Relaxed point defects in Sc3NZr (P63/mmc)

Each is one defect in a periodic cell, named by the atoms that it adds and removes. Nearby atoms may have rearranged, and its site needn't be the most stable one. Unless it was free, the lattice is the bulk crystal's, which may come from another functional.

One interstitial He atom (HeN28Sc84Zr28, net moment 0.2 μB), relaxed in r2SCAN with the lattice free:
141
Lattice="6.4588 5.5935 0 1.6147 -8.3902 0 0 0 -42.3776" pbc="T T T"
N 4.833 -4.672 -41.071
N 1.611 -4.646 -41.071
N 3.245 -1.869 -41.071
N 4.844 0.932 -41.06
N 6.471 -1.87 -41.045
N 1.604 0.925 -41.045
N 6.458 3.742 -41.045
Sc 1.614 -6.454 -39.908
Sc 6.397 -3.766 -39.908
Sc 3.229 -3.729 -39.881
Sc 1.677 -0.967 -39.908
Sc 4.859 -0.933 -39.876
Sc 3.221 1.852 -39.876
Sc 6.452 1.878 -39.876
He 0 0 -39.145
Sc 3.22 -5.596 -37.001
Sc 1.617 -2.787 -37.001
Sc 4.851 -2.804 -37.001
Sc 3.23 -0.01 -36.995
Sc 6.467 0.005 -36.995
Sc 4.836 2.801 -36.995
Sc 0 0 -36.863
Zr 1.615 -6.509 -34.374
Zr 3.229 -3.729 -34.393
Zr 6.444 -3.737 -34.374
Zr 1.629 -0.941 -34.374
Zr 4.849 -0.932 -34.392
Zr 3.227 1.86 -34.392
Zr 6.456 1.869 -34.392
Sc 3.234 -5.592 -31.774
Sc 1.614 -2.801 -31.774
Sc 4.841 -2.794 -31.774
Sc 0 0 -31.77
Sc 3.23 0.001 -31.772
Sc 6.458 0.001 -31.772
Sc 4.844 2.796 -31.772
Zr 1.616 -6.525 -29.163
Zr 3.229 -3.729 -29.162
Zr 6.458 -3.728 -29.163
Zr 1.615 -0.933 -29.163
Zr 4.845 -0.932 -29.16
Zr 3.229 1.863 -29.16
Zr 6.458 1.866 -29.16
Sc 3.229 -5.593 -26.567
Sc 1.615 -2.797 -26.567
Sc 4.844 -2.797 -26.567
Sc 0 0 -26.568
Sc 3.229 0 -26.567
Sc 6.459 0 -26.567
Sc 4.844 2.797 -26.567
Sc 1.615 -6.525 -23.685
Sc 3.229 -3.729 -23.685
Sc 6.458 -3.729 -23.685
Sc 1.615 -0.932 -23.685
Sc 4.844 -0.932 -23.685
Sc 3.229 1.864 -23.685
Sc 6.459 1.865 -23.685
N 1.615 -4.661 -22.511
N 4.844 -4.661 -22.511
N 3.229 -1.864 -22.511
N 6.459 -1.865 -22.511
N 1.615 0.932 -22.511
N 4.844 0.932 -22.511
N 6.459 3.729 -22.511
Sc 3.229 -5.593 -21.185
Sc 1.615 -2.797 -21.185
Sc 4.844 -2.797 -21.185
Sc 0 0 -21.185
Sc 3.229 0 -21.185
Sc 6.459 0 -21.185
Sc 4.844 2.797 -21.185
N 1.615 -6.526 -19.858
N 3.229 -3.729 -19.859
N 6.459 -3.729 -19.858
N 1.615 -0.932 -19.858
N 4.844 -0.932 -19.858
N 3.229 1.864 -19.858
N 6.459 1.864 -19.858
Sc 1.615 -4.661 -18.685
Sc 4.844 -4.661 -18.685
Sc 3.229 -1.865 -18.685
Sc 6.459 -1.864 -18.685
Sc 1.615 0.932 -18.685
Sc 4.844 0.932 -18.685
Sc 6.459 3.729 -18.685
Sc 3.229 -5.593 -15.803
Sc 1.615 -2.797 -15.803
Sc 4.844 -2.797 -15.803
Sc 0 0 -15.803
Sc 3.229 0 -15.803
Sc 6.459 0 -15.803
Sc 4.844 2.797 -15.803
Zr 1.615 -4.661 -13.208
Zr 4.844 -4.661 -13.208
Zr 3.229 -1.864 -13.208
Zr 6.459 -1.864 -13.208
Zr 1.615 0.932 -13.208
Zr 4.844 0.932 -13.208
Zr 6.459 3.729 -13.208
Sc 3.229 -5.593 -10.596
Sc 1.615 -2.797 -10.596
Sc 4.844 -2.797 -10.596
Sc 0 0 -10.596
Sc 3.23 0 -10.596
Sc 6.459 0 -10.596
Sc 4.844 2.797 -10.596
Zr 1.615 -4.661 -7.985
Zr 4.844 -4.661 -7.985
Zr 3.229 -1.864 -7.985
Zr 6.459 -1.864 -7.985
Zr 1.615 0.932 -7.985
Zr 4.844 0.932 -7.984
Zr 6.458 3.729 -7.985
Sc 3.23 -5.594 -5.388
Sc 1.614 -2.797 -5.388
Sc 4.845 -2.796 -5.388
Sc 0 0 -5.389
Sc 3.23 0 -5.386
Sc 6.459 0.001 -5.386
Sc 4.844 2.797 -5.386
Sc 1.614 -4.664 -2.513
Sc 4.847 -4.661 -2.513
Sc 3.228 -1.862 -2.513
Sc 6.457 -1.864 -2.508
Sc 1.616 0.933 -2.508
Sc 4.844 0.932 -2.514
Sc 6.459 3.727 -2.508
N 1.615 -6.529 -1.336
N 3.229 -3.729 -1.332
N 6.462 -3.727 -1.336
N 1.612 -0.93 -1.336
N 4.843 -0.932 -1.33
N 3.23 1.866 -1.33
N 6.459 1.863 -1.33
Sc 3.233 -5.59 -0.014
Sc 1.616 -2.801 -0.014
Sc 4.84 -2.795 -0.014
Sc 0 0 -0.003
Sc 3.238 0.001 -0.011
Sc 6.454 0.007 -0.011
Sc 4.84 2.789 -0.011
